Relaxed structures: TaB2 on InAs(110)

The contact is strained to fit the semiconductor's face, in one or more orientations, and the learned potential PET-MAD chose the terminations. DFT then relaxed each cell, with the semiconductor's middle held.

A periodic cell with two interfaces (As45B80In42Ta48), relaxed in r2SCAN:
215
Lattice="0 6.1079 0 -12.9569 0 0 -5.4062 -1.5466 46.0134" pbc="T T T"
In -12.957 0 1.08
In -8.638 0 1.08
In -4.319 0 1.08
As -10.797 1.527 1.08
As -6.478 1.527 1.08
As -2.159 1.527 1.08
In -10.797 3.054 3.239
In -6.478 3.054 3.239
In -2.159 3.054 3.239
As -12.957 4.581 3.239
As -8.638 4.581 3.239
As -4.319 4.581 3.239
In -12.957 0 5.399
In -8.638 0 5.399
In -4.319 0 5.399
As -10.797 1.527 5.399
As -6.478 1.527 5.399
As -2.159 1.527 5.399
As -8.639 4.568 7.527
In -2.16 3.047 7.583
In -10.811 3.076 7.554
In -6.466 3.076 7.555
As -12.978 4.599 7.567
As -4.3 4.6 7.567
In -8.639 -0.023 9.671
In -12.988 0.089 9.679
In -4.29 0.089 9.68
As -10.781 1.502 9.684
As -6.497 1.502 9.685
As -2.16 1.654 9.847
As -8.641 4.464 11.734
As -12.858 4.681 11.813
As -4.422 4.679 11.813
In -10.845 2.964 11.868
In -6.437 2.964 11.87
In -2.161 3.254 12.063
In -8.637 5.432 14.165
In -11.907 5.499 14.167
In -5.369 5.505 14.164
As -8.636 2.287 14.539
As -11.78 2.406 14.489
As -5.492 2.409 14.488
As -2.159 2.343 14.646
As -2.16 5.405 14.618
Ta -13.513 0.81 16.271
Ta -10.282 0.823 16.262
Ta -6.991 0.824 16.261
Ta -3.763 0.81 16.271
Ta -13.504 3.81 16.28
Ta -10.277 3.813 16.272
Ta -6.996 3.814 16.272
Ta -3.77 3.81 16.28
B -8.636 2.317 17.135
B -11.883 5.367 17.108
B -8.636 5.373 17.09
B -5.391 5.367 17.109
B -2.16 5.367 17.142
B -11.873 2.313 17.167
B -5.401 2.314 17.168
B -2.159 2.315 17.188
B -11.877 0.784 18.011
B -8.637 0.788 17.982
B -5.396 0.784 18.011
B -2.159 0.78 18.021
B -11.874 3.846 18.014
B -8.637 3.847 17.988
B -5.4 3.847 18.017
B -2.159 3.847 18.025
Ta -13.502 5.367 18.938
Ta -10.259 5.373 18.922
Ta -7.014 5.374 18.924
Ta -3.772 5.368 18.939
Ta -13.498 2.316 18.958
Ta -10.248 2.32 18.954
Ta -7.025 2.32 18.954
Ta -3.776 2.316 18.957
B -15.115 0.788 19.842
B -11.873 0.787 19.835
B -8.637 0.786 19.827
B -5.4 0.787 19.834
B -15.116 3.845 19.843
B -11.873 3.847 19.835
B -5.401 3.847 19.836
B -8.636 3.85 19.827
B -15.115 2.317 20.746
B -11.876 2.319 20.738
B -8.637 2.319 20.733
B -5.398 2.318 20.74
B -15.116 5.371 20.745
B -11.878 5.371 20.737
B -8.637 5.374 20.724
B -5.396 5.372 20.739
Ta -13.497 0.791 21.64
Ta -10.249 0.791 21.639
Ta -7.023 0.79 21.641
Ta -3.777 0.79 21.643
Ta -13.5 3.847 21.64
Ta -10.246 3.849 21.638
Ta -7.027 3.848 21.643
Ta -3.775 3.846 21.645
B -15.115 -0.733 22.545
B -11.876 -0.734 22.539
B -8.637 -0.732 22.541
B -5.398 -0.735 22.54
B -15.115 2.318 22.544
B -11.872 2.32 22.537
B -8.637 2.319 22.543
B -5.402 2.318 22.539
B -15.116 0.793 23.445
B -11.874 0.793 23.439
B -8.637 0.793 23.441
B -5.4 0.793 23.442
B -15.113 3.847 23.447
B -11.875 3.848 23.437
B -8.639 3.849 23.444
B -5.4 3.847 23.442
Ta -13.486 -0.731 24.341
Ta -10.264 -0.731 24.341
Ta -7.013 -0.73 24.347
Ta -3.786 -0.73 24.347
Ta -13.486 2.317 24.338
Ta -10.264 2.319 24.34
Ta -7.014 2.318 24.343
Ta -3.785 2.316 24.343
B -15.114 0.794 25.242
B -8.638 0.795 25.245
B -5.399 0.795 25.248
B -15.113 3.849 25.241
B -11.874 3.848 25.24
B -8.64 3.848 25.243
B -5.4 3.847 25.244
B -11.875 0.796 25.251
B -15.114 -0.729 26.147
B -8.639 -0.728 26.147
B -15.113 2.318 26.145
B -8.639 2.319 26.146
B -11.877 -0.729 26.154
B -5.398 -0.727 26.157
B -11.876 2.319 26.153
B -5.399 2.317 26.154
Ta -10.26 3.849 27.019
Ta -7.023 3.847 27.024
Ta -3.776 3.848 27.023
Ta -13.492 3.851 27.019
Ta -13.497 0.795 27.051
Ta -10.257 0.795 27.055
Ta -7.017 0.795 27.062
Ta -3.777 0.794 27.058
B -15.115 -0.727 27.969
B -11.876 -0.733 27.992
B -8.638 -0.729 27.97
B -5.399 -0.721 27.979
B -15.115 2.316 27.967
B -11.876 2.321 27.994
B -8.639 2.317 27.969
B -5.399 2.31 27.98
B -15.117 3.848 28.799
B -11.877 3.848 28.838
B -8.637 3.848 28.803
B -5.398 3.848 28.793
B -15.111 0.794 28.865
B -11.878 0.793 28.88
B -8.643 0.794 28.867
B -5.397 0.797 28.922
Ta -13.519 -0.76 29.713
Ta -10.236 -0.759 29.713
Ta -7.019 -0.782 29.72
Ta -3.777 -0.782 29.722
Ta -13.519 2.347 29.714
Ta -10.235 2.345 29.714
Ta -7.023 2.371 29.728
Ta -3.773 2.371 29.728
As -11.874 3.81 31.429
As -5.4 3.864 31.386
As -15.035 3.871 31.49
As -8.72 3.869 31.49
In -11.88 0.829 31.812
In -15.471 0.869 31.84
In -8.284 0.866 31.838
In -5.402 4.653 33.974
In -14.127 4.469 34.141
In -9.636 4.467 34.138
As -11.881 -0.187 34.237
As -16.15 0.038 34.254
As -7.612 0.036 34.254
As -5.404 3.125 36.208
In -11.882 1.444 36.302
As -14.023 2.979 36.309
As -9.742 2.979 36.308
In -16.232 1.568 36.37
In -7.532 1.567 36.368
In -14.042 4.563 38.444
In -9.725 4.562 38.444
In -5.405 4.558 38.441
As -16.21 -0.023 38.472
As -11.883 -0.034 38.478
As -7.557 -0.023 38.471
In -16.204 1.507 40.615
In -11.885 1.507 40.615
In -7.566 1.507 40.615
As -14.044 3.034 40.615
As -9.725 3.034 40.615
As -5.406 3.034 40.615
As -16.204 -0.02 42.774
As -11.885 -0.02 42.774
As -7.566 -0.02 42.774
In -14.044 4.561 42.774
In -9.725 4.561 42.774
In -5.406 4.561 42.774
In -16.204 1.507 44.934
In -11.885 1.507 44.934
In -7.566 1.507 44.934
As -14.044 3.034 44.934
As -9.725 3.034 44.934
As -5.406 3.034 44.934

A periodic cell with two interfaces (As28B48In24Ta24), relaxed in r2SCAN:
124
Lattice="0 6.1079 0 -8.6379 0 0 1.9119 1.5605 41.2232" pbc="T T T"
As -6.478 1.527 1.08
As -2.16 1.527 1.08
In -4.319 6.108 1.08
In 0 6.108 1.08
In -6.478 3.054 3.239
In -2.159 3.054 3.239
As -4.319 4.581 3.239
As 0 4.581 3.239
As -6.478 1.527 5.399
As -2.16 1.527 5.399
In -4.319 6.108 5.399
In 0 6.108 5.399
In -2.184 3.129 7.523
As -4.386 4.542 7.516
In -6.488 2.952 7.607
As 0.025 4.59 7.615
As -2.321 1.419 9.54
In -4.58 6.09 9.617
In 0.095 6.421 9.55
As -6.422 1.794 9.948
In -2.607 2.547 11.847
As -4.128 5.006 12.226
As 0.208 3.306 12.274
As 0.189 6.308 12.355
B -5.399 4.84 13.863
B -1.106 6.364 13.929
B -1.082 3.316 13.951
B -5.311 1.78 14.068
Ta -7.714 1.783 14.383
Ta -3.443 3.31 14.41
Ta -7.718 4.833 14.392
Ta -3.44 6.387 14.378
B -5.88 3.304 14.556
B -1.603 4.839 14.614
B -5.881 6.368 14.586
B -1.586 1.782 14.653
B -6.988 3.316 16.041
B -2.685 4.846 16.041
B -6.988 6.362 16.048
B -2.672 1.79 16.069
Ta -5.137 1.789 16.447
Ta -0.813 3.314 16.43
Ta -5.158 4.84 16.41
Ta -0.813 6.368 16.42
B -7.57 1.787 16.755
B -3.262 3.315 16.765
B -7.582 4.841 16.763
B -3.267 6.37 16.753
B -0.057 1.788 18.142
B -4.385 3.319 18.148
B -0.066 4.841 18.144
B -4.38 6.363 18.148
Ta -2.506 1.79 18.508
Ta -6.829 3.313 18.504
Ta -2.515 4.848 18.496
Ta -6.845 6.361 18.501
B -0.634 3.315 18.842
B -4.958 4.842 18.832
B -0.638 6.371 18.845
B -4.957 1.785 18.854
B -6.086 1.788 20.232
B -1.761 3.314 20.219
B -6.08 4.842 20.228
B -1.762 6.369 20.239
Ta 0.116 1.786 20.571
Ta -4.216 3.317 20.565
Ta 0.121 4.846 20.569
Ta -4.205 6.374 20.576
B -2.334 1.782 20.928
B -6.661 3.312 20.931
B -2.341 4.845 20.919
B -6.654 6.369 20.93
B -3.448 1.788 22.316
B 0.853 3.317 22.317
B -3.461 4.842 22.31
B 0.863 6.367 22.311
Ta -1.583 3.316 22.625
Ta -5.905 4.838 22.645
Ta -5.9 1.79 22.652
Ta -1.564 6.371 22.663
B 0.27 1.786 23.028
B -4.046 3.317 23.006
B 0.267 4.845 23.025
B -4.033 6.373 23.03
B -5.133 3.301 24.422
B -0.84 1.792 24.491
B -0.835 4.835 24.509
B -5.117 6.363 24.457
Ta -3.287 1.799 24.689
Ta 0.993 3.311 24.688
Ta -3.264 4.83 24.669
Ta 0.996 6.365 24.68
B -1.408 3.314 25.005
B -5.641 4.84 25.124
B -5.603 1.78 25.15
B -1.319 6.37 25.208
As -6.896 1.731 26.721
As -6.942 4.839 26.789
As -2.587 6.54 26.847
In -4.108 4.093 27.227
As -0.311 3.364 29.133
In -2.138 1.532 29.448
In -6.827 1.883 29.511
As -4.401 2.973 29.532
As -6.751 6.134 31.421
In -0.247 4.499 31.485
In -4.524 4.702 31.531
As -2.328 6.119 31.572
In -6.708 1.518 33.633
In -2.398 1.602 33.686
As -4.577 3.103 33.654
As -0.208 3.069 33.693
In -4.567 4.614 35.825
In -0.248 4.614 35.825
As -6.726 6.142 35.825
As -2.407 6.142 35.825
In -6.726 1.56 37.984
In -2.407 1.56 37.984
As -4.567 3.087 37.984
As -0.248 3.087 37.984
In -4.567 4.614 40.143
In -0.248 4.614 40.143
As -6.726 6.141 40.143
As -2.407 6.141 40.143
